Relaxed surfaces of PdV2Se6 (C2/m)

Miller indices refer to the conventional cell with roughly a = 13.1 Å, b = 3.3 Å, c = 10.5 Å, beta = 118.8°. A slab's termination, or an adsorbate's site, needn't be the most stable one. Unless it was free, the lattice is the bulk crystal's, which may come from another functional.

A (20-1) slab (2 Pd, 12 Se and 4 V atoms), relaxed in r2SCAN+rVV10:
18
Lattice="3.2115 0 0 1.6058 9.3285 0 0 0 24.3567" pbc="T T F"
Se 3.212 8.936 7.263
Se 1.606 3.202 7.745
Se 3.212 6.002 7.84
V 1.606 7.726 8.74
Pd 1.606 1.184 9.133
V 3.212 3.974 9.501
Se 1.606 5.694 10.419
Se 3.212 8.484 10.502
Se 1.606 2.779 10.984
Se 3.212 0.767 13.373
Se 3.212 4.39 13.855
Se 1.606 7.18 13.938
V 3.212 8.9 14.855
Pd 3.212 2.362 15.224
V 1.606 5.149 15.616
Se 3.212 6.872 16.516
Se 3.212 0.344 16.612
Se 3.212 3.938 17.094

A (40-3) slab (4 Pd, 24 Se and 8 V atoms), relaxed in r2SCAN+rVV10:
36
Lattice="3.2115 0 0 1.6058 20.7533 0 0 0 26.6053" pbc="T T F"
Se 3.212 1.623 7.344
Se 1.606 18.746 7.86
Se 3.212 4.624 8.664
V 1.606 2.8 8.847
Pd 3.212 0.02 9.225
Se 1.606 16.086 9.242
V 3.212 17.995 9.615
Se 3.212 13.357 9.959
Se 3.212 2.053 10.594
Se 3.212 9.752 10.572
Se 1.606 19.214 11.102
V 1.606 14.615 11.41
Se 3.212 16.528 11.8
Pd 3.212 11.827 11.877
Se 3.212 7.12 12.023
V 1.606 9.037 12.345
Se 1.606 4.454 12.816
Se 3.212 13.902 13.172
Se 1.606 0.852 13.433
Se 3.212 10.3 13.789
V 3.212 5.717 14.26
Se 1.606 7.634 14.582
Pd 1.606 2.927 14.728
Se 3.212 18.979 14.805
V 3.212 0.139 15.195
Se 1.606 16.294 15.504
Se 1.606 5.002 16.033
Se 1.606 12.701 16.011
Se 1.606 1.397 16.646
V 3.212 17.513 16.991
Pd 1.606 14.734 17.381
Se 1.606 19.421 17.363
V 3.212 11.954 17.758
Se 1.606 10.13 17.941
Se 1.606 16.761 18.746
Se 1.606 13.131 19.262

A (40-1) slab (4 Pd, 24 Se and 8 V atoms), relaxed in r2SCAN+rVV10:
36
Lattice="3.2115 0 0 1.6058 18.5067 0 0 0 29.1835" pbc="T T F"
Se 3.212 7.004 7.766
Se 3.212 3.759 8.029
V 1.606 5.407 8.82
Se 3.212 10.261 9.356
Pd 3.212 7.917 10.047
Se 1.606 12.882 10.323
Se 3.212 5.545 10.718
Se 1.606 15.861 10.706
V 1.606 10.438 11.27
V 3.212 14.238 11.717
Se 3.212 8.84 12.306
Se 3.212 0.618 12.367
Se 3.212 11.784 12.678
Pd 1.606 16.749 12.985
Se 1.606 3.218 13.436
Se 1.606 14.39 13.627
Se 1.606 6.145 13.917
V 1.606 0.739 14.286
V 3.212 4.511 14.898
Se 1.606 17.613 15.266
Se 1.606 9.367 15.556
Se 3.212 2.033 15.748
Pd 1.606 7.008 16.198
Se 3.212 11.973 16.505
Se 1.606 4.632 16.816
Se 3.212 14.917 16.878
V 3.212 9.519 17.467
V 1.606 13.319 17.914
Se 1.606 7.897 18.478
Se 3.212 18.212 18.465
Se 1.606 10.876 18.86
Pd 3.212 15.84 19.137
Se 3.212 13.497 19.828
V 1.606 18.35 20.363
Se 1.606 1.491 21.154
Se 3.212 16.753 21.417
